Relaxed structures: P63/mmc SrCuAs(0001) on R-3c Al2O3(0001)

4 cells of SrCuAs(0001) on 3 of Al2O3(0001), with [1-210] along [10-10]; the film is strained by −3.0% and −3.0% in the plane and +2.5% along its normal. The learned potential PET-MAD placed the film on the substrate, for up to three pairs of terminations. DFT then relaxed up to 6 Å on each side of the interface, with the rest of the substrate held and the rest of the film rigid, and the same atoms of each slab alone.

The strained slab of P63/mmc SrCuAs(0001) alone (24 As, 24 Cu and 24 Sr atoms), relaxed in r2SCAN+rVV10:
72
Lattice="0 8.2256 0 -7.1236 -4.1128 0 0 0 40.32" pbc="T T F"
Sr -3.008 1.142 7.375
Sr -6.57 3.199 7.375
Cu -4.267 -1.039 9.164
As -1.877 -1.011 9.192
As -5.438 1.045 9.193
Cu -0.705 5.131 9.164
Cu -0.668 1.079 9.314
Cu -4.23 3.136 9.314
As -5.423 -3.042 9.367
As -1.861 3.127 9.367
Sr -6.61 -0.985 11.424
Sr -3.066 1.041 11.446
Sr -6.628 3.098 11.446
Sr -3.048 5.184 11.424
Cu -5.433 -3.06 13.618
As -4.246 -1.003 13.618
Cu -1.872 -1.003 13.618
Cu -5.433 1.053 13.618
As -0.684 1.053 13.618
As -4.246 3.11 13.618
Cu -1.872 3.11 13.618
As -0.684 5.166 13.618
Sr -6.62 -1.003 15.799
Sr -3.059 1.053 15.799
Sr -6.62 3.11 15.799
Sr -3.059 5.166 15.799
As -5.433 -3.06 17.979
Cu -4.246 -1.003 17.979
As -1.872 -1.003 17.979
As -5.433 1.053 17.979
Cu -0.684 1.053 17.979
Cu -4.246 3.11 17.979
As -1.872 3.11 17.979
Cu -0.684 5.166 17.979
Sr -6.62 -1.003 20.16
Sr -3.059 1.053 20.16
Sr -6.62 3.11 20.16
Sr -3.059 5.166 20.16
Cu -5.433 -3.06 22.34
As -4.246 -1.003 22.34
Cu -1.872 -1.003 22.34
Cu -5.433 1.053 22.34
As -0.684 1.053 22.34
As -4.246 3.11 22.34
Cu -1.872 3.11 22.34
As -0.684 5.166 22.34
Sr -6.62 -1.003 24.521
Sr -3.059 1.053 24.521
Sr -6.62 3.11 24.521
Sr -3.059 5.166 24.521
As -5.433 -3.06 26.701
Cu -4.246 -1.003 26.701
As -1.872 -1.003 26.701
As -5.433 1.053 26.701
Cu -0.684 1.053 26.701
Cu -4.246 3.11 26.701
As -1.872 3.11 26.701
Cu -0.684 5.166 26.701
Sr -6.615 -0.994 28.854
Sr -3.066 1.042 28.872
Sr -6.628 3.099 28.872
Sr -3.053 5.175 28.854
Cu -5.454 -3.099 30.973
As -0.69 1.045 30.967
As -4.252 3.101 30.967
Cu -1.892 3.07 30.973
As -4.23 -0.979 31.117
Cu -1.845 -0.964 31.106
Cu -5.407 1.092 31.106
As -0.669 5.19 31.117
Sr -6.665 -1.08 32.886
Sr -3.103 5.089 32.886
